Relaxed point defects in HfZr2C2 (C2/c)

Each is one defect in a periodic cell, named by the atoms that it adds and removes. Nearby atoms may have rearranged, and its site needn't be the most stable one. Unless it was free, the lattice is the bulk crystal's, which may come from another functional.

One interstitial He atom (C20HeHf10Zr20), relaxed in r2SCAN with the lattice free:
51
Lattice="-7.5473 -0.0009 5.4133 -0.7926 5.0141 10.8442 -1.5842 20.0569 21.6882" pbc="T T T"
Hf -0.474 0.671 1.357
C -2.334 0.803 2.719
Zr -4.28 0.641 4.019
Zr -1.316 2.508 4.026
C -6.146 0.791 5.435
He -3.541 1.786 5.64
Zr -5.233 2.49 6.836
Zr -2.282 4.312 6.796
C -4.205 4.187 8.142
C -1.302 5.82 8.134
Hf -6.062 4.322 9.497
Zr -3.207 5.725 9.503
C -7.929 4.182 10.834
C -5.113 5.824 10.85
Hf -6.977 5.683 12.196
Zr -4.129 7.495 12.225
Zr -1.265 9.305 12.199
C -3.162 9.2 13.554
Zr -7.872 7.51 14.912
Hf -5.041 9.355 14.9
Zr -2.175 10.732 14.914
C -6.903 9.2 16.272
C -4.08 10.847 16.271
Hf -5.945 10.705 17.626
Zr -3.08 12.503 17.625
C -7.813 10.843 18.975
C -2.124 14.173 19.005
Zr -6.865 12.532 20.336
Hf -4.001 14.329 20.351
C -5.865 14.206 21.69
C -3.049 15.853 21.693
Zr -7.763 14.294 23.05
Hf -4.915 15.721 23.04
Zr -2.053 17.527 23.051
C -6.776 15.849 24.402
Zr -8.688 15.745 25.756
Zr -5.825 17.54 25.757
Hf -2.969 19.355 25.761
C -4.839 19.213 27.119
C -2.026 20.857 27.115
Zr -6.748 19.303 28.475
Hf -3.842 20.656 28.525
C -8.649 19.222 29.825
C -5.749 20.85 29.818
Zr -7.652 20.761 31.187
Zr -4.783 22.559 31.158
C -3.801 24.232 32.536
Zr -8.593 22.534 33.893
Zr -5.707 24.324 33.881
C -7.623 24.206 35.233
Hf -9.49 24.357 36.596

One interstitial B atom (BC28Hf14Zr28), relaxed in r2SCAN with the lattice free:
71
Lattice="-0.0024 9.9981 -0.0031 -6.7509 -4.9958 -5.4117 -13.3073 0.0014 5.4427" pbc="T T T"
Zr -7.222 -0.719 -4.069
Zr -7.217 2.488 -4.062
Hf -7.222 5.68 -4.075
C -9.135 -0.821 -2.707
C -3.433 -0.811 -2.703
C -11.964 0.82 -2.702
C -6.231 0.821 -2.715
C -12.005 4.179 -2.696
C -6.272 4.176 -2.71
C -9.096 5.818 -2.716
C -3.397 5.802 -2.711
Zr -8.138 -2.492 -1.353
Hf -11.008 -0.685 -1.351
Hf -5.285 -0.686 -1.353
Zr -8.146 0.715 -1.354
Zr -2.426 0.726 -1.355
Zr -11.002 2.508 -1.352
Zr -5.292 2.506 -1.351
Hf -8.148 4.312 -1.356
Hf -2.425 4.297 -1.354
Zr -11.01 5.715 -1.352
Zr -5.286 5.711 -1.354
Zr -2.39 7.503 -1.381
Zr -13.882 -2.489 -1.347
Zr -13.877 0.718 -1.34
Hf -13.879 4.316 -1.338
C -18.646 -4.177 0.036
C -18.603 -0.831 0.03
C -12.867 -0.808 -0.016
C -7.153 -0.82 0
C -15.803 0.831 0.004
C -10.057 0.817 0.006
C -4.33 0.813 0.004
C -15.759 4.177 -0.002
C -10.018 4.181 -0.001
C -4.291 4.177 -0.003
C -12.909 5.807 -0.01
C -7.195 5.814 0.003
C -1.481 5.802 0.019
C -1.441 9.186 0.01
Zr -17.663 -2.509 1.37
Zr -14.777 -0.747 1.397
Zr -9.061 -0.717 1.357
Hf -17.662 0.689 1.373
Hf -11.922 0.698 1.357
Hf -6.2 0.683 1.359
Zr -14.796 2.494 1.371
Zr -9.056 2.489 1.354
Zr -3.346 2.486 1.355
Zr -17.66 4.279 1.371
Zr -11.922 4.268 1.358
Zr -6.201 4.279 1.357
Hf -14.77 5.725 1.411
Hf -9.062 5.681 1.356
Hf -3.339 5.68 1.354
Zr -11.96 7.489 1.381
Zr -6.21 7.487 1.356
Zr -3.34 9.278 1.352
C -10.951 -0.807 2.714
C -13.807 0.839 2.718
C -8.076 0.819 2.713
C -13.848 4.157 2.728
C -8.116 4.173 2.718
C -10.914 5.806 2.706
B -13.829 7.497 2.721
Hf -12.885 -0.729 4.035
Zr -12.877 5.743 4.048
Zr -9.994 0.717 4.075
Zr -12.858 2.502 4.074
Hf -9.993 4.307 4.073
Zr -9.992 7.505 4.075

One interstitial S atom (C28Hf14SZr28), relaxed in r2SCAN with the lattice free:
71
Lattice="-6.7579 5.0157 -5.4205 -6.76 -5.0228 -5.4245 -13.3126 -0.0006 5.4418" pbc="T T T"
Hf -13.977 0.678 -9.506
C -13.048 -0.859 -8.167
C -15.84 0.846 -8.124
Zr -9.08 2.512 -6.855
Zr -12.043 -2.508 -6.793
Hf -20.646 -0.685 -6.773
Hf -14.911 -0.691 -6.785
Hf -9.15 -0.711 -6.807
Zr -17.78 0.714 -6.782
Zr -12.046 0.667 -6.807
C -8.149 4.202 -5.452
C -22.514 -0.835 -5.427
C -16.785 -0.832 -5.432
C -11.044 -0.842 -5.439
C -19.686 0.821 -5.422
C -13.979 0.808 -5.415
C -8.192 0.806 -5.448
S -11.064 2.505 -5.433
Zr -15.834 -2.524 -4.074
Zr -10.087 -2.521 -4.078
Zr -24.421 -0.728 -4.067
Zr -18.695 -0.722 -4.07
Zr -12.979 -0.74 -4.063
Zr -7.219 -0.721 -4.081
Hf -10.088 0.646 -4.075
Hf -21.555 0.671 -4.077
Hf -15.842 0.672 -4.069
Zr -18.695 2.495 -4.069
Zr -7.208 2.496 -4.083
Zr -10.082 4.343 -4.06
Zr -13.047 2.497 -4.011
C -14.84 -4.198 -2.717
C -20.602 -0.832 -2.712
C -14.88 -0.829 -2.711
C -9.129 -0.848 -2.698
C -23.413 0.807 -2.731
C -17.7 0.819 -2.716
C -11.986 0.813 -2.705
C -6.241 0.842 -2.748
C -12.027 4.202 -2.694
Zr -16.748 -4.307 -1.358
Zr -19.609 -2.506 -1.355
Zr -13.887 -2.504 -1.357
Zr -8.162 -2.502 -1.363
Hf -16.747 -0.69 -1.357
Hf -11.02 -0.688 -1.363
Hf -5.282 -0.652 -1.371
Zr -19.6 0.702 -1.358
Zr -8.151 0.715 -1.365
Zr -2.391 0.734 -1.383
Zr -16.746 2.514 -1.356
Zr -13.888 0.705 -1.35
Zr -11.016 2.518 -1.337
C -18.658 -4.197 0.003
C -18.617 -0.831 0
C -12.886 -0.829 -0.008
C -7.178 -0.812 0.002
C -15.797 0.822 0.004
C -10.065 0.824 -0.004
C -4.326 0.836 -0.008
Zr -17.666 -2.525 1.332
Zr -14.795 -0.712 1.345
Zr -9.083 -0.709 1.354
Hf -17.663 0.681 1.358
Hf -11.936 0.683 1.352
Hf -6.22 0.705 1.361
Zr -14.795 2.497 1.353
C -16.697 -0.819 2.7
C -10.982 -0.826 2.711
C -13.803 0.822 2.707
Hf -12.841 -0.679 4.064

One interstitial H atom (C28HHf14Zr28), relaxed in r2SCAN with the lattice free:
71
Lattice="-6.7471 4.9971 -5.4192 -6.7469 -4.9968 -5.4192 -13.2694 0.0003 5.4139" pbc="T T T"
Hf -13.963 0.71 -9.478
C -13.011 -0.798 -8.122
C -15.832 0.842 -8.13
Zr -12.021 -2.469 -6.772
Hf -20.597 -0.668 -6.777
Hf -14.878 -0.666 -6.773
Hf -9.158 -0.665 -6.771
Zr -17.741 0.74 -6.77
Zr -12.015 0.741 -6.774
Zr -9.168 2.528 -6.765
C -22.464 -0.802 -5.423
C -16.746 -0.8 -5.422
C -11.026 -0.801 -5.42
C -19.65 0.841 -5.416
C -13.927 0.843 -5.415
C -8.205 0.84 -5.413
C -8.164 4.198 -5.42
Zr -15.792 -2.486 -4.064
Zr -10.078 -2.486 -4.062
Zr -24.374 -0.697 -4.066
Zr -18.654 -0.696 -4.064
Zr -12.936 -0.697 -4.063
Zr -7.216 -0.699 -4.059
Hf -21.519 0.69 -4.075
Hf -15.798 0.709 -4.063
Hf -10.073 0.708 -4.066
Zr -18.645 2.511 -4.071
Zr -12.933 2.511 -4.065
Zr -7.212 2.511 -4.067
Zr -10.072 4.299 -4.066
C -14.802 -4.157 -2.714
C -20.562 -0.804 -2.709
C -14.843 -0.798 -2.707
C -9.126 -0.8 -2.704
C -3.403 -0.799 -2.706
C -23.378 0.841 -2.718
C -17.663 0.841 -2.711
C -11.941 0.842 -2.713
C -6.223 0.84 -2.709
H -20.541 2.52 -2.711
C -11.982 4.198 -2.707
Zr -16.709 -4.257 -1.357
Zr -19.571 -2.468 -1.358
Zr -13.854 -2.469 -1.35
Zr -8.133 -2.469 -1.351
Hf -16.709 -0.665 -1.357
Hf -10.994 -0.666 -1.351
Hf -5.269 -0.667 -1.354
Zr -13.85 0.741 -1.357
Zr -8.131 0.739 -1.353
Zr -2.412 0.738 -1.353
Zr -10.988 2.528 -1.355
Zr -19.563 0.723 -1.347
Zr -16.715 2.528 -1.35
C -18.618 -4.152 0.001
C -18.578 -0.801 -0.006
C -12.861 -0.798 -0.004
C -7.139 -0.801 -0.002
C -15.758 0.843 0.003
C -10.04 0.843 0.004
C -4.32 0.842 0.005
Zr -17.621 -2.486 1.347
Zr -14.773 -0.681 1.344
Zr -9.052 -0.699 1.357
Hf -17.627 0.708 1.354
Hf -11.908 0.707 1.354
Hf -6.189 0.708 1.356
Zr -14.765 2.51 1.356
C -10.957 -0.799 2.715
C -13.773 0.846 2.706
Hf -12.816 -0.648 4.072

One interstitial O atom (C28Hf14OZr28), relaxed in r2SCAN with the lattice free:
71
Lattice="0 -9.9742 -0.0013 6.7414 -4.9864 5.4097 -13.2742 0.0007 5.4248" pbc="T T T"
Hf -0.467 -9.293 1.358
Zr -0.467 -5.721 1.358
Zr -0.468 -2.514 1.35
C 0.482 -10.797 2.708
C -2.335 -9.163 2.704
C -2.376 -5.819 2.711
C 3.337 -5.824 2.702
C -5.194 -4.186 2.707
C 0.523 -4.185 2.704
C -5.234 -0.823 2.712
Hf 4.331 -10.665 4.042
Zr 4.332 -4.284 4.045
Zr 1.474 -12.469 4.057
Hf -1.387 -10.67 4.062
Zr -4.245 -9.261 4.057
Zr 1.468 -9.261 4.059
Zr -9.945 -9.238 4.089
Zr -7.156 -7.483 4.104
Zr -1.395 -7.482 4.074
Zr 4.341 -7.48 4.079
Hf -9.945 -5.715 4.095
Hf -4.244 -5.69 4.057
Hf 1.47 -5.69 4.06
Zr -7.093 -4.269 4.061
Zr -1.387 -4.281 4.062
Zr -4.243 -2.494 4.066
Hf -7.093 -0.708 4.059
C -8.973 -10.786 5.416
C -3.257 -10.798 5.415
C 2.468 -10.799 5.401
C -11.873 -9.157 5.427
C -6.155 -9.158 5.419
C -0.438 -9.169 5.424
C 5.287 -9.171 5.41
O -8.993 -7.491 5.42
C -11.831 -5.824 5.421
C -6.113 -5.825 5.413
C -0.397 -5.813 5.416
C 5.327 -5.81 5.405
C -9.012 -4.196 5.424
C -3.297 -4.185 5.421
C 2.427 -4.181 5.41
Zr -2.311 -12.488 6.746
Hf -8.04 -9.267 6.745
Zr -10.829 -7.499 6.736
Zr 3.425 -12.486 6.751
Zr -10.893 -10.713 6.779
Zr -5.17 -10.697 6.769
Zr 0.562 -10.707 6.766
Hf -2.301 -9.304 6.782
Hf 3.417 -9.299 6.763
Zr -5.139 -7.501 6.785
Zr 0.556 -7.5 6.768
Zr -8.04 -5.743 6.751
Zr -2.302 -5.711 6.781
Zr 3.417 -5.714 6.764
Hf -10.893 -4.3 6.782
Hf -5.17 -4.317 6.768
Hf 0.56 -4.305 6.766
Zr -8.021 -2.511 6.772
C -1.307 -14.144 8.123
C -7.071 -10.797 8.13
C -1.35 -10.814 8.132
C -9.895 -9.154 8.118
C -4.173 -9.171 8.12
C -4.217 -5.815 8.124
C -7.027 -4.179 8.127
Zr -6.105 -12.467 9.465
Zr -6.074 -9.271 9.48
Zr -3.224 -7.483 9.479
Hf -6.074 -5.677 9.483

One interstitial Zn atom (C28Hf14ZnZr28), relaxed in r2SCAN with the lattice free:
71
Lattice="-6.7632 5.0295 -5.4292 -6.7675 -5.0375 -5.4314 -13.3133 -0.0044 5.4346" pbc="T T T"
Hf -13.98 0.683 -9.522
C -13.059 -0.871 -8.182
C -15.851 0.854 -8.139
Zr -12.079 0.622 -6.85
Zr -9.031 2.52 -6.913
Zr -12.046 -2.515 -6.806
Hf -20.651 -0.681 -6.792
Hf -14.93 -0.7 -6.799
Hf -9.173 -0.691 -6.81
Zr -17.791 0.718 -6.784
C -22.523 -0.844 -5.454
C -8.193 0.801 -5.455
C -8.151 4.22 -5.462
C -11.051 -0.873 -5.448
C -16.798 -0.843 -5.445
C -19.7 0.824 -5.432
C -13.992 0.801 -5.428
Zn -11.071 2.511 -5.445
Zr -15.845 -2.533 -4.081
Zr -10.101 -2.531 -4.086
Zr -24.433 -0.739 -4.103
Zr -18.705 -0.73 -4.085
Zr -12.974 -0.722 -4.082
Zr -7.217 -0.726 -4.09
Hf -10.074 0.599 -4.05
Hf -21.572 0.66 -4.094
Hf -15.85 0.663 -4.09
Zr -18.717 2.498 -4.066
Zr -7.253 2.504 -4.097
Zr -13.112 2.501 -3.977
Zr -10.063 4.4 -4.04
C -23.428 0.799 -2.763
C -6.249 0.855 -2.757
C -14.845 -4.203 -2.731
C -9.131 -0.864 -2.704
C -20.615 -0.847 -2.726
C -14.884 -0.842 -2.724
C -17.709 0.816 -2.73
C -11.989 0.801 -2.699
C -12.028 4.217 -2.692
Zr -16.755 -4.32 -1.373
Zr -19.615 -2.517 -1.376
Zr -13.897 -2.515 -1.367
Zr -8.127 -2.512 -1.363
Hf -16.751 -0.696 -1.371
Hf -11.024 -0.7 -1.354
Hf -5.306 -0.608 -1.41
Zr -19.609 0.692 -1.366
Zr -13.885 0.695 -1.361
Zr -8.162 0.718 -1.37
Zr -2.406 0.714 -1.378
Zr -16.739 2.518 -1.389
Zr -11.022 2.521 -1.385
C -18.662 -4.207 -0.012
C -18.62 -0.841 -0.017
C -12.894 -0.838 -0.009
C -7.187 -0.809 -0.006
C -15.799 0.826 -0.017
C -10.073 0.828 -0.009
C -4.329 0.865 -0.013
Zr -14.808 -0.708 1.335
Zr -9.084 -0.705 1.34
Hf -17.669 0.687 1.329
Hf -11.942 0.684 1.345
Hf -6.206 0.683 1.35
Zr -14.796 2.502 1.341
Zr -17.671 -2.534 1.359
C -16.704 -0.814 2.673
C -10.984 -0.829 2.704
C -13.809 0.829 2.698
Hf -12.843 -0.675 4.064

One interstitial F atom (C28FHf14Zr28), relaxed in r2SCAN with the lattice free:
71
Lattice="0.0003 9.9995 0.0003 -6.7481 -5.0001 -5.4166 -13.28 -0.0002 5.4221" pbc="T T T"
Zr -7.212 -0.742 -4.066
Zr -7.202 2.464 -4.072
Hf -7.212 5.659 -4.066
C -3.396 -0.854 -2.72
C -9.115 -0.847 -2.708
C -11.931 0.796 -2.713
C -6.216 0.796 -2.715
C -11.973 4.154 -2.707
C -6.257 4.153 -2.709
C -9.074 5.796 -2.715
Zr -13.76 -2.516 -1.41
Zr -8.12 -2.517 -1.356
Hf -10.977 -0.71 -1.356
Hf -5.265 -0.71 -1.353
Zr -13.838 0.697 -1.358
Zr -8.123 0.694 -1.357
Zr -2.406 0.693 -1.358
Zr -10.987 2.485 -1.35
Zr -5.26 2.483 -1.36
Hf -13.838 4.285 -1.358
Hf -8.123 4.287 -1.358
Hf -2.406 4.287 -1.358
Zr -10.976 5.691 -1.356
Zr -5.267 5.69 -1.353
Zr -2.406 7.483 -1.346
C -18.61 -4.2 0.007
F -15.735 -2.525 0
C -18.565 -0.856 0.001
C -12.859 -0.851 -0.008
C -7.131 -0.846 -0.005
C -15.755 0.777 0.003
C -10.031 0.794 0.004
C -4.31 0.796 -0.001
C -15.714 4.172 -0.003
C -9.99 4.155 -0.002
C -4.268 4.154 -0.008
C -12.904 5.805 -0.001
C -7.173 5.795 0.002
C -1.451 5.794 -0.004
C -1.41 9.155 -0.01
Hf -6.176 0.659 1.347
Zr -9.035 2.466 1.34
Zr -6.174 4.259 1.347
Zr -17.71 -2.535 1.409
Zr -14.75 -0.72 1.372
Zr -9.035 -0.743 1.353
Hf -17.631 0.664 1.358
Hf -11.898 0.659 1.352
Zr -14.76 2.465 1.354
Zr -3.321 2.466 1.35
Zr -17.631 4.252 1.358
Zr -11.896 4.258 1.354
Hf -14.747 5.631 1.374
Hf -9.034 5.662 1.352
Hf -3.317 5.662 1.352
Zr -11.886 7.466 1.354
Zr -6.181 7.466 1.354
Zr -3.318 9.255 1.352
C -10.95 -0.851 2.71
C -13.771 0.8 2.706
C -8.045 0.803 2.714
C -13.812 4.145 2.714
C -8.088 4.144 2.724
C -16.633 5.805 2.692
C -10.909 5.804 2.703
Zr -9.971 0.669 4.044
Hf -9.974 4.317 4.042
Hf -12.823 -0.71 4.064
Zr -12.835 2.483 4.062
Zr -12.824 5.691 4.063
Zr -9.961 7.484 4.062

One interstitial Al atom (AlC28Hf14Zr28), relaxed in r2SCAN with the lattice free:
71
Lattice="-6.7649 5.0344 -5.4269 -6.7689 -5.0416 -5.4286 -13.3283 -0.0043 5.4471" pbc="T T T"
Hf -13.986 0.683 -9.519
C -13.068 -0.877 -8.18
C -15.854 0.862 -8.127
Zr -9.028 2.523 -6.911
Zr -12.053 -2.516 -6.798
Hf -20.664 -0.679 -6.777
Hf -14.935 -0.698 -6.788
Hf -9.172 -0.692 -6.81
Zr -12.084 0.617 -6.845
Zr -17.799 0.718 -6.774
C -8.182 0.794 -5.456
C -8.14 4.232 -5.464
C -11.055 -0.884 -5.442
C -22.538 -0.845 -5.439
C -16.809 -0.846 -5.435
C -19.712 0.825 -5.421
C -14.013 0.794 -5.415
Al -11.076 2.513 -5.439
Zr -15.857 -2.535 -4.072
Zr -10.104 -2.533 -4.082
Zr -24.451 -0.737 -4.086
Zr -18.719 -0.729 -4.075
Zr -12.985 -0.724 -4.07
Zr -7.222 -0.725 -4.09
Hf -21.586 0.66 -4.083
Hf -15.864 0.66 -4.078
Zr -18.727 2.501 -4.057
Zr -7.271 2.506 -4.093
Hf -10.079 0.592 -4.043
Zr -13.125 2.503 -3.967
Zr -10.069 4.409 -4.033
C -23.437 0.793 -2.757
C -6.254 0.863 -2.757
C -14.856 -4.206 -2.72
C -9.134 -0.87 -2.694
C -20.629 -0.848 -2.713
C -14.895 -0.842 -2.714
C -17.722 0.816 -2.718
C -12.006 0.793 -2.682
C -12.045 4.229 -2.674
Zr -16.767 -4.324 -1.358
Zr -19.628 -2.519 -1.361
Zr -13.907 -2.517 -1.357
Zr -8.117 -2.514 -1.358
Hf -16.763 -0.696 -1.357
Hf -5.309 -0.6 -1.408
Zr -19.62 0.69 -1.354
Zr -8.166 0.717 -1.362
Zr -2.403 0.716 -1.381
Zr -16.754 2.521 -1.374
Zr -11.022 2.523 -1.386
Hf -11.031 -0.7 -1.346
Zr -13.896 0.694 -1.347
C -18.676 -4.208 0.002
C -18.635 -0.843 -0.004
C -12.904 -0.839 0.001
C -7.206 -0.801 0.005
C -15.812 0.827 -0.005
C -10.081 0.831 0
C -4.333 0.876 -0.009
Zr -14.821 -0.706 1.343
Zr -9.096 -0.702 1.35
Hf -17.686 0.687 1.342
Zr -17.694 -2.535 1.382
Hf -11.953 0.684 1.353
Hf -6.216 0.685 1.359
Zr -14.809 2.505 1.352
C -16.71 -0.805 2.677
C -10.995 -0.828 2.714
C -13.822 0.83 2.709
Hf -12.852 -0.672 4.073
